Relaxed point defects in SrGaSbO (P63mc)

Each is one defect in a periodic cell, named by the atoms that it adds and removes. Nearby atoms may have rearranged, and its site needn't be the most stable one. Unless it was free, the lattice is the bulk crystal's, which may come from another functional.

Sr in place of one Sb atom (Ga14O14Sb13Sr15, charge -1), relaxed in r2SCAN+rVV10:
56
Lattice="2.1004 10.9142 0 -8.4017 7.2761 0 -2.1004 3.6381 12.2313" pbc="T T T"
Sr -6.264 6.042 0.078
Sr -2.066 6.05 0.105
Sr -4.217 9.685 0.087
Sr -0.019 9.721 0.066
Sr -2.126 13.34 0.11
Sr -6.293 13.357 0.115
O -2.102 3.601 0.442
O -6.323 10.91 0.439
O -6.277 18.152 0.36
O -4.156 7.251 0.685
O 0.009 7.327 0.69
O -2.148 10.908 0.684
O -4.205 14.567 0.753
Ga -8.357 7.772 2.181
Ga -1.682 3.345 2.284
Ga -6.757 10.67 2.272
Ga -4.127 7.257 2.582
Ga 0.01 7.352 2.589
Ga -2.16 10.917 2.582
Ga -4.215 14.578 2.655
Sb -2.027 5.943 3.509
Sb -6.346 6.189 3.528
Sb -4.366 9.719 3.491
Sb 0.075 9.86 3.486
Sb -6.363 13.249 3.512
Sb -2.025 13.364 3.515
Sr -8.39 9.573 4.441
Sr -2.101 8.495 5.93
Sr -6.272 15.871 5.937
Sr -4.148 4.765 5.966
Sr -4.331 12.12 5.951
Sr -5.978 8.314 6.238
Sr -0.328 11.961 6.219
Sr -8.41 12.456 6.202
O -1.886 3.492 6.548
O -6.516 10.782 6.543
O -6.301 18.464 6.531
O -4.232 14.549 6.604
O -2.344 10.839 6.748
O -8.374 14.783 6.749
O -3.994 7.135 6.771
Ga -2.013 3.575 8.444
Ga -6.39 10.84 8.434
Ga -6.31 18.298 8.423
Ga -4.246 14.55 8.462
Ga -4.086 7.165 8.646
Ga -2.267 10.906 8.618
Ga -8.365 14.696 8.623
Sb -8.37 12.156 9.545
Sb -2.066 15.621 9.518
Sb -6.261 8.468 9.575
Sb -0.022 12.101 9.568
Sb -4.345 12.157 9.565
Sb -6.222 15.897 9.556
Sb -2.087 8.54 9.686
Sr -2.112 6.051 11.973

Sr in place of one Sb atom (Ga14O14Sb13Sr15, charge +2, atomic moments summing to 0.5 μB), relaxed in r2SCAN+rVV10:
56
Lattice="2.1004 10.9142 0 -8.4017 7.2761 0 -2.1004 3.6381 12.2313" pbc="T T T"
Sr -4.211 9.649 0.007
Sr -6.299 13.329 0.009
Sr -2.132 13.347 0.01
O -2.05 3.524 0.518
O -6.347 18.277 0.512
O -4.175 7.189 0.599
O 0 7.319 0.597
O -6.332 10.86 0.554
O -2.168 10.922 0.63
O -4.23 14.597 0.655
Ga -6.419 18.561 2.339
Ga -1.822 3.308 2.35
Ga -6.526 10.731 2.4
Ga -4.164 7.143 2.462
Ga 0.006 7.303 2.458
Ga -2.197 10.927 2.5
Ga -4.268 14.627 2.513
Sb -1.995 5.867 3.446
Sb -6.446 6.254 3.461
Sb -4.274 9.588 3.489
Sb 0.015 9.815 3.48
Sb -6.362 13.272 3.486
Sb -2.058 13.401 3.478
Sr -8.365 9.715 4.951
Sr -4.104 4.731 6.018
Sr -4.358 12.123 5.997
Sr -6.238 15.929 6.009
Sr -2.09 8.506 6.053
Sr -0.395 11.917 6.223
Sr -8.395 12.601 6.236
Sr -5.881 8.263 6.254
O -1.774 3.449 6.482
O -6.593 10.749 6.483
O -6.281 18.571 6.486
O -4.211 14.568 6.558
O -3.934 7.072 6.766
O -2.396 10.835 6.756
O -8.336 14.877 6.769
Ga -1.959 3.559 8.396
Ga -6.407 10.826 8.396
Ga -4.221 14.559 8.428
Ga -6.297 18.35 8.397
Ga -2.299 10.917 8.637
Ga -4.058 7.12 8.651
Ga -8.324 14.751 8.653
Sb -6.233 8.465 9.535
Sb -0.025 12.107 9.532
Sb -8.361 12.172 9.502
Sb -4.383 12.172 9.519
Sb -2.021 15.579 9.483
Sb -6.172 15.938 9.517
Sb -2.084 8.54 9.671
Sr -2.092 6.061 11.962
Sr -4.169 9.648 12.225
Sr -8.434 9.725 12.193
Sr -2.149 13.37 12.21

Sr in place of one Ga atom (Ga13O14Sb14Sr15, charge -1), loosely relaxed in r2SCAN+rVV10:
56
Lattice="2.1004 10.9142 0 -8.4017 7.2761 0 -2.1004 3.6381 12.2313" pbc="T T T"
Sr -2.088 6.068 0.005
O -6.286 18.187 0.252
O -6.348 10.949 0.547
O -2.121 10.88 0.54
O -2.114 3.629 0.57
O -4.198 7.289 0.55
O 0.023 7.291 0.559
O -4.16 14.587 0.562
Ga 0.021 7.24 2.439
Ga -4.138 7.319 2.429
Ga -2.149 10.88 2.415
Ga -6.361 10.97 2.423
Ga -4.127 14.576 2.439
Ga -2.151 3.66 2.451
Sr -6.254 18.15 2.499
Sb -2.086 6.068 3.471
Sb -4.307 9.733 3.452
Sb -2.102 13.256 3.468
Sb -6.239 13.4 3.458
Sb -5.92 5.895 3.707
Sb -0.319 9.528 3.658
Sb -8.451 10.043 3.68
Sr -6.313 8.487 6.044
Sr -6.297 15.762 6.038
Sr -2.164 8.476 6.134
Sr -4.216 12.123 6.053
Sr -0.008 12.116 6.051
Sr -8.396 12.178 6.14
Sr -4.157 4.793 6.173
O -4.232 7.254 6.724
O -6.288 10.916 6.704
O -2.132 10.927 6.702
O -4.218 14.518 6.717
O -8.406 14.599 6.717
O -6.302 18.18 6.663
O -2.064 3.611 6.751
Ga -6.301 18.18 8.527
Ga -2.084 3.616 8.615
Ga -4.216 7.261 8.583
Ga -6.301 10.906 8.564
Ga -2.122 10.92 8.561
Ga -4.224 14.526 8.577
Ga -8.412 14.581 8.578
Sb -6.297 8.487 9.59
Sb -2.108 8.509 9.623
Sb -4.204 12.116 9.621
Sb 0.014 12.093 9.584
Sb -8.372 12.156 9.605
Sb -6.288 15.782 9.6
Sb -2.107 15.757 9.61
Sr -2.12 6.083 12.133
Sr -8.365 9.708 12.106
Sr -2.11 13.332 12.133
Sr -6.34 13.349 12.209
Sr -8.377 17.015 12.217
Sr -4.192 16.963 12.214

Ga in place of one O atom (Ga15O13Sb14Sr14, charge +1), relaxed in r2SCAN+rVV10:
56
Lattice="2.1004 10.9142 0 -8.4017 7.2761 0 -2.1004 3.6381 12.2313" pbc="T T T"
Sr -2.098 6.06 0.043
Sr -0.007 2.791 0.085
Sr -5.98 5.891 0.081
Sr -0.308 9.507 0.093
Sr -4.278 9.712 0.07
Sr -2.064 13.263 0.066
Sr -6.245 13.407 0.065
O -2.163 3.695 0.67
O -0.018 7.187 0.666
O -4.115 7.298 0.671
O -2.199 10.874 0.67
O -6.282 11.025 0.664
O -4.108 14.484 0.664
Ga -6.264 18.175 2.076
Ga 0.01 7.268 2.547
Ga -6.312 10.946 2.546
Ga -4.151 14.554 2.545
Ga -2.1 3.637 2.554
Ga -4.181 7.282 2.553
Ga -2.115 10.886 2.551
Sb -6.353 6.09 3.493
Sb -8.409 9.611 3.478
Sb 0.059 9.731 3.483
Sb -2.095 6.06 3.58
Sb -4.23 9.698 3.574
Sb -2.102 13.308 3.576
Sb -6.285 13.353 3.565
Sr -4.251 4.873 6.032
Sr -8.382 12.13 6.033
Sr 0.002 12.094 6.039
Sr -6.32 8.475 6.082
Sr -2.089 8.501 6.082
Sr -4.218 12.125 6.111
Sr -6.31 15.779 6.088
O -2.112 3.635 6.555
O -4.19 7.288 6.718
O -6.324 10.893 6.729
O -2.107 10.931 6.738
O -8.405 14.548 6.726
O -4.219 14.55 6.721
O -6.313 18.199 6.744
Ga -2.121 3.656 8.382
Ga -4.159 7.316 8.568
Ga -6.319 10.842 8.582
Ga -2.161 10.94 8.591
Ga -4.244 14.538 8.575
Ga -8.407 14.585 8.58
Ga -6.27 18.168 8.595
Sb -2.076 8.533 9.633
Sb -8.394 12.135 9.61
Sb -4.253 12.127 9.642
Sb 0.007 12.139 9.621
Sb -2.114 15.783 9.599
Sb -6.26 8.452 9.655
Sb -6.298 15.772 9.655
Ga -2.124 3.648 11.099

Ga in place of one O atom (Ga15O13Sb14Sr14, charge +3), relaxed in r2SCAN+rVV10:
56
Lattice="2.1004 10.9142 0 -8.4017 7.2761 0 -2.1004 3.6381 12.2313" pbc="T T T"
Sr -0.007 2.866 0.04
Sr -5.906 5.874 0.038
Sr -2.099 6.068 0.016
Sr -4.287 9.739 0.039
Sr -2.072 13.262 0.046
Sr -6.227 13.411 0.04
Sr -0.386 9.465 0.051
O -2.184 3.708 0.637
O -0.007 7.162 0.637
O -4.095 7.338 0.64
O -4.11 14.489 0.644
O -2.216 10.883 0.655
O -6.272 11.041 0.651
Ga -6.311 18.205 2.339
Ga -2.148 3.675 2.514
Ga 0.017 7.215 2.512
Ga -4.14 7.34 2.516
Ga -2.15 10.922 2.53
Ga -6.261 10.977 2.527
Ga -4.161 14.527 2.518
Sb -6.333 6.1 3.377
Sb -8.408 9.675 3.391
Sb 0.024 9.695 3.402
Sb -2.107 6.071 3.57
Sb -4.232 9.709 3.593
Sb -2.1 13.321 3.564
Sb -6.286 13.369 3.573
Sr -4.209 4.843 6.035
Sr -8.389 12.147 6.038
Sr -0.004 12.094 6.019
Sr -6.317 8.462 6.106
Sr -2.109 8.481 6.115
Sr -4.227 12.128 6.125
Sr -6.306 15.768 6.103
O -2.086 3.62 6.58
O -2.083 10.941 6.75
O -4.185 14.581 6.75
O -4.189 7.231 6.765
O -6.374 10.882 6.754
O -8.398 14.534 6.759
O -6.339 18.197 6.761
Ga -2.101 3.621 8.398
Ga -4.123 7.306 8.612
Ga -6.33 10.8 8.603
Ga -2.185 10.951 8.597
Ga -4.258 14.514 8.598
Ga -8.408 14.599 8.61
Ga -6.258 18.149 8.61
Sb -2.052 8.568 9.647
Sb -8.433 12.112 9.638
Sb -4.286 12.115 9.633
Sb 0.007 12.156 9.641
Sb -2.059 15.735 9.639
Sb -6.248 8.413 9.656
Sb -6.295 15.769 9.672
Ga -2.116 3.626 11.135

Ga in place of one O atom (Ga15O13Sb14Sr14, charge -1, atomic moments summing to 0.9 μB), loosely relaxed in r2SCAN+rVV10:
56
Lattice="2.1004 10.9142 0 -8.4017 7.2761 0 -2.1004 3.6381 12.2313" pbc="T T T"
Sr -0.016 2.903 0.015
Sr -5.903 5.854 0.005
Sr -0.403 9.463 0.016
Sr -4.338 9.704 0.009
Sr -6.226 13.46 0.001
O -2.206 3.747 0.638
O -0.031 7.137 0.634
O -4.063 7.313 0.641
O -2.27 10.869 0.641
O -6.268 11.089 0.642
O -4.063 14.448 0.64
Ga -6.255 18.186 2.068
Ga -2.109 3.659 2.516
Ga -4.166 7.282 2.52
Ga 0.007 7.264 2.51
Ga -2.129 10.88 2.515
Ga -6.32 10.974 2.519
Ga -4.127 14.55 2.516
Sb -6.318 6.076 3.481
Sb -8.416 9.654 3.464
Sb -4.248 9.699 3.537
Sb 0.035 9.723 3.455
Sb -2.084 13.299 3.547
Sb -6.28 13.377 3.541
Sb -2.092 6.066 3.572
Sr -6.312 8.465 6.032
Sr -2.088 8.503 6.045
Sr -8.408 12.112 6.047
Sr -6.31 15.773 6.042
Sr -4.228 4.855 6.057
Sr -4.222 12.122 6.064
Sr 0.007 12.115 6.058
O -4.183 7.284 6.636
O -6.312 10.882 6.633
O -2.115 10.929 6.646
O -4.225 14.542 6.645
O -8.406 14.553 6.648
O -2.113 3.629 6.651
O -6.298 18.182 6.653
Ga -2.115 3.635 8.519
Ga -4.179 7.245 8.502
Ga -6.348 10.889 8.502
Ga -2.1 10.944 8.516
Ga -8.386 14.532 8.518
Ga -4.204 14.573 8.515
Ga -6.328 18.173 8.523
Sb -6.267 8.459 9.53
Sb -2.079 8.521 9.536
Sb -4.24 12.124 9.533
Sb -8.395 12.127 9.596
Sb 0.01 12.134 9.606
Sb -6.293 15.766 9.589
Sb -2.097 15.768 9.6
Ga -2.129 3.656 11.788
Sr -4.199 9.707 12.166
Sr -4.132 16.866 12.228

Ga in place of one O atom (Ga15O13Sb14Sr14, charge -3), loosely relaxed in r2SCAN+rVV10:
56
Lattice="2.1004 10.9142 0 -8.4017 7.2761 0 -2.1004 3.6381 12.2313" pbc="T T T"
Sr -5.946 5.879 0.018
Sr -2.008 13.214 0.029
Sr -6.222 13.483 0.039
Sr -0.029 2.937 0.101
Sr -0.416 9.476 0.074
Sr -4.378 9.684 0.05
O -2.235 3.795 0.693
O -0.041 7.114 0.674
O -4.059 7.307 0.68
O -2.322 10.868 0.688
O -6.256 11.124 0.708
O -4.044 14.445 0.677
Ga -6.315 18.241 1.96
Ga 0 7.266 2.548
Ga -2.114 3.668 2.567
Ga -4.183 7.268 2.555
Ga -2.139 10.874 2.557
Ga -6.332 10.972 2.582
Ga -4.114 14.573 2.55
Sb -6.336 6.092 3.508
Sb -8.433 9.657 3.519
Sb 0.018 9.717 3.5
Sb -2.1 6.072 3.612
Sb -4.254 9.688 3.569
Sb -2.083 13.297 3.585
Sb -6.272 13.389 3.569
Sr -6.294 8.441 6.044
Sr -4.23 4.854 6.102
Sr -2.072 8.501 6.084
Sr -8.4 12.103 6.095
Sr -4.209 12.119 6.069
Sr 0.02 12.104 6.097
Sr -6.315 15.759 6.063
O -4.162 7.278 6.648
O -6.281 10.86 6.553
O -4.232 14.533 6.621
O -6.277 18.163 6.628
O -2.108 3.62 6.699
O -2.112 10.929 6.653
O -8.411 14.536 6.698
Ga -6.337 10.918 8.441
Ga -4.173 7.213 8.53
Ga -2.087 10.953 8.538
Ga -4.176 14.592 8.51
Ga -6.333 18.171 8.517
Ga -2.096 3.608 8.579
Ga -8.371 14.499 8.58
Sb -6.264 8.472 9.534
Sb -2.068 8.518 9.568
Sb -4.234 12.131 9.554
Sb -6.275 15.756 9.627
Sb -8.374 12.075 9.653
Sb 0.023 12.117 9.67
Sb -2.062 15.736 9.691
Ga -2.186 3.71 11.815
Sr -4.214 9.723 12.163

Ga in place of one O atom (Ga15O13Sb14Sr14, charge +2, atomic moments summing to 0.5 μB), loosely relaxed in r2SCAN+rVV10:
56
Lattice="2.1004 10.9142 0 -8.4017 7.2761 0 -2.1004 3.6381 12.2313" pbc="T T T"
Sr -2.099 6.064 0.023
Sr -0.013 2.857 0.051
Sr -5.921 5.862 0.055
Sr -0.375 9.473 0.063
Sr -4.288 9.72 0.056
Sr -2.072 13.257 0.06
Sr -6.24 13.409 0.056
O -2.181 3.706 0.651
O -0.018 7.173 0.653
O -4.102 7.313 0.656
O -2.219 10.874 0.666
O -6.277 11.036 0.657
O -4.109 14.477 0.66
Ga -6.289 18.192 2.148
Ga -2.119 3.655 2.53
Ga 0.009 7.244 2.53
Ga -4.164 7.299 2.534
Ga -2.129 10.898 2.543
Ga -6.293 10.958 2.535
Ga -4.16 14.54 2.537
Sb -6.358 6.1 3.436
Sb -8.409 9.628 3.432
Sb 0.053 9.717 3.441
Sb -2.101 6.064 3.581
Sb -4.23 9.699 3.58
Sb -2.102 13.317 3.573
Sb -6.288 13.356 3.574
Sr -4.222 4.854 6.031
Sr -8.385 12.141 6.036
Sr 0.002 12.097 6.029
Sr -6.315 8.469 6.093
Sr -2.099 8.496 6.095
Sr -4.222 12.129 6.119
Sr -6.303 15.777 6.096
O -2.097 3.628 6.579
O -4.185 7.257 6.738
O -6.349 10.889 6.743
O -2.096 10.939 6.745
O -8.4 14.548 6.737
O -4.197 14.567 6.735
O -6.321 18.202 6.756
Ga -2.108 3.636 8.402
Ga -4.136 7.306 8.587
Ga -6.329 10.823 8.593
Ga -2.17 10.957 8.594
Ga -4.246 14.533 8.587
Ga -8.405 14.597 8.59
Ga -6.265 18.161 8.606
Sb -6.248 8.429 9.645
Sb -2.064 8.559 9.631
Sb -8.422 12.126 9.63
Sb -4.275 12.124 9.632
Sb 0.01 12.159 9.643
Sb -2.075 15.755 9.628
Sb -6.293 15.77 9.666
Ga -2.116 3.636 11.162

Ga in place of one O atom (Ga15O13Sb14Sr14, charge -2, atomic moments summing to 0.4 μB), loosely relaxed in r2SCAN+rVV10:
56
Lattice="2.1004 10.9142 0 -8.4017 7.2761 0 -2.1004 3.6381 12.2313" pbc="T T T"
Sr -6.003 5.896 -0.001
Sr -4.348 9.698 0.039
Sr -2.033 13.232 0.027
Sr -6.223 13.482 0.031
Sr -0.011 3.004 0.106
Sr -0.404 9.446 0.063
O -2.242 3.773 0.697
O -0.049 7.109 0.669
O -4.095 7.305 0.659
O -2.286 10.872 0.679
O -6.232 11.124 0.703
O -4.059 14.469 0.662
Ga -6.257 18.216 2.021
Ga -4.189 7.275 2.535
Ga -0.002 7.262 2.544
Ga -4.126 14.569 2.537
Ga -2.122 3.668 2.572
Ga -2.128 10.877 2.551
Ga -6.314 10.977 2.578
Sb -6.333 6.089 3.5
Sb -8.426 9.663 3.514
Sb 0.038 9.726 3.483
Sb -2.108 6.078 3.605
Sb -4.246 9.688 3.566
Sb -2.094 13.3 3.585
Sb -6.277 13.389 3.569
Sr -6.29 8.445 6.05
Sr -4.223 4.849 6.107
Sr -2.076 8.492 6.085
Sr -8.403 12.098 6.088
Sr -4.207 12.118 6.073
Sr 0.026 12.101 6.087
Sr -6.313 15.752 6.068
O -6.288 10.866 6.583
O -6.27 18.155 6.63
O -2.108 3.617 6.695
O -4.165 7.27 6.688
O -2.106 10.923 6.652
O -8.409 14.528 6.704
O -4.224 14.535 6.65
Ga -6.336 10.898 8.464
Ga -2.084 10.943 8.529
Ga -4.193 14.567 8.532
Ga -6.327 18.162 8.511
Ga -2.099 3.603 8.569
Ga -4.17 7.232 8.564
Ga -8.378 14.504 8.582
Sb -6.275 8.462 9.552
Sb -2.064 8.526 9.575
Sb -8.377 12.079 9.648
Sb -4.227 12.107 9.555
Sb 0.028 12.104 9.637
Sb -6.28 15.756 9.625
Sb -2.077 15.735 9.665
Ga -2.207 3.76 11.8
Sr -4.235 9.711 12.182

Ga in place of one Sb atom (Ga15O14Sb13Sr14, charge -2), loosely relaxed in r2SCAN+rVV10:
56
Lattice="2.1004 10.9142 0 -8.4017 7.2761 0 -2.1004 3.6381 12.2313" pbc="T T T"
Sr 0 2.428 0.015
Sr -6.311 6.076 0.04
Sr -2.11 6.057 0.043
Sr -4.211 9.726 0.048
Sr 0.023 9.702 0.043
Sr -6.304 13.323 0.037
Sr -2.076 13.353 0.036
O -2.105 3.652 0.554
O -4.207 7.296 0.608
O -0.004 7.263 0.609
O -6.306 10.921 0.563
O -2.085 10.919 0.605
O -4.2 14.548 0.575
O -6.296 18.182 0.555
Ga -1.882 3.525 2.46
Ga -4.199 7.303 2.499
Ga -0.005 7.272 2.501
Ga -6.526 10.799 2.468
Ga -2.08 10.918 2.494
Ga -4.192 14.551 2.461
Ga -6.281 18.453 2.461
Sb -2.128 6.019 3.489
Sb -6.342 6.072 3.487
Sb 0.049 9.705 3.482
Sb -4.241 9.752 3.486
Sb -6.304 13.303 3.484
Sb -2.077 13.355 3.492
Ga -8.421 9.698 3.57
Sr -4.221 4.862 6.04
Sr -6.376 8.523 5.987
Sr -2.11 8.487 5.991
Sr -8.415 12.052 5.986
Sr -4.191 12.127 6.035
Sr 0.055 12.157 5.991
Sr -6.322 15.746 6.034
O -2.133 3.648 6.705
O -4.229 7.296 6.652
O -6.281 10.927 6.698
O -2.079 10.921 6.652
O -8.418 14.524 6.653
O -4.214 14.549 6.681
O -6.307 18.156 6.708
Ga -4.22 7.283 8.516
Ga -2.089 10.913 8.516
Ga -8.422 14.531 8.517
Ga -4.212 14.541 8.549
Ga -2.12 3.634 8.567
Ga -6.299 10.912 8.559
Ga -6.307 18.172 8.569
Sb -6.293 8.493 9.601
Sb -2.098 8.498 9.575
Sb -8.391 12.128 9.592
Sb -4.18 12.123 9.614
Sb 0.004 12.124 9.608
Sb -6.298 15.749 9.61
Sb -2.107 15.779 9.614

Ga in place of one Sb atom (Ga15O14Sb13Sr14, charge -1, atomic moments summing to 0.6 μB), loosely relaxed in r2SCAN+rVV10:
56
Lattice="2.1004 10.9142 0 -8.4017 7.2761 0 -2.1004 3.6381 12.2313" pbc="T T T"
Sr -2.103 6.038 0.011
Sr -6.319 6.083 0.005
Sr -4.204 9.711 0.024
Sr 0.006 9.703 0.011
Sr -6.3 13.318 0.01
Sr -2.1 13.351 0.012
O -2.101 3.618 0.547
O -6.301 10.905 0.549
O -6.316 18.211 0.542
O -4.197 7.269 0.593
O -0.004 7.264 0.591
O -2.096 10.922 0.604
O -4.214 14.567 0.589
Ga -1.927 3.461 2.427
Ga -6.511 10.759 2.434
Ga -6.346 18.432 2.418
Ga -4.187 7.261 2.471
Ga 0.01 7.256 2.467
Ga -2.117 10.919 2.483
Ga -4.231 14.57 2.461
Sb -2.079 5.992 3.486
Sb -6.359 6.129 3.479
Sb -4.229 9.711 3.487
Sb 0.023 9.722 3.481
Sb -6.293 13.283 3.486
Sb -2.098 13.384 3.487
Ga -8.393 9.724 3.613
Sr -6.35 8.526 6.045
Sr -2.105 8.493 6.032
Sr 0.051 12.163 6.033
Sr -4.214 4.867 6.066
Sr -8.4 12.077 6.052
Sr -4.189 12.13 6.057
Sr -6.315 15.755 6.06
O -2.125 3.656 6.714
O -4.215 7.295 6.671
O -6.272 10.931 6.716
O -2.078 10.926 6.654
O -8.411 14.539 6.672
O -4.209 14.555 6.685
O -6.301 18.165 6.713
Ga -4.21 7.287 8.538
Ga -2.089 10.92 8.519
Ga -8.416 14.545 8.538
Ga -2.117 3.634 8.577
Ga -6.286 10.914 8.578
Ga -4.212 14.544 8.553
Ga -6.308 18.176 8.575
Sb -6.29 8.491 9.603
Sb -2.095 8.51 9.588
Sb -8.384 12.133 9.59
Sb -4.172 12.13 9.622
Sb 0.005 12.123 9.621
Sb -6.297 15.755 9.614
Sb -2.107 15.783 9.598
Sr -2.096 6.076 12.161

Ga in place of one Sr atom (Ga15O14Sb14Sr13, charge -1), loosely relaxed in r2SCAN+rVV10:
56
Lattice="2.1004 10.9142 0 -8.4017 7.2761 0 -2.1004 3.6381 12.2313" pbc="T T T"
O -2.136 3.753 0.587
O -4.188 7.315 0.603
O -0.012 7.31 0.6
O -2.129 10.929 0.596
O -6.279 11.037 0.588
O -4.16 14.562 0.597
O -6.296 17.868 0.634
Ga -2.066 3.673 2.44
Ga -6.33 10.953 2.444
Ga -6.291 18.166 2.436
Ga -4.187 7.306 2.47
Ga -0.002 7.314 2.469
Ga -2.101 10.935 2.463
Ga -4.169 14.581 2.467
Sb -6.284 6.086 3.544
Sb -2.098 6.087 3.537
Sb -8.408 9.682 3.453
Sb -4.224 9.725 3.519
Sb -0.031 9.724 3.548
Sb -6.307 13.366 3.521
Sb -2.085 13.354 3.524
Sr -4.208 4.868 6.114
Sr -6.307 8.502 6.11
Sr -2.107 8.503 6.109
Sr -8.409 12.135 6.101
Sr -4.203 12.14 6.094
Sr -0.002 12.149 6.103
Sr -6.313 15.775 6.106
O -2.103 3.658 6.713
O -4.2 7.294 6.717
O -6.3 10.928 6.679
O -2.101 10.93 6.698
O -8.413 14.561 6.717
O -4.21 14.561 6.682
O -6.305 18.201 6.706
Ga -2.106 3.657 8.588
Ga -4.208 7.281 8.591
Ga -6.329 10.941 8.553
Ga -2.115 10.91 8.57
Ga -8.411 14.549 8.592
Ga -4.179 14.573 8.556
Ga -6.306 18.199 8.578
Sb -6.295 8.519 9.601
Sb -2.092 8.499 9.636
Sb -8.395 12.136 9.636
Sb -4.2 12.148 9.593
Sb -0.002 12.135 9.595
Sb -6.282 15.778 9.602
Sb -2.094 15.784 9.637
Ga -2.082 6.39 12.143
Sr -8.385 9.717 12.206
Sr -4.194 9.759 12.207
Sr -6.349 13.376 12.219
Sr -2.108 13.366 12.204
Sr -4.148 16.994 12.214
Sr -8.395 17.056 12.217
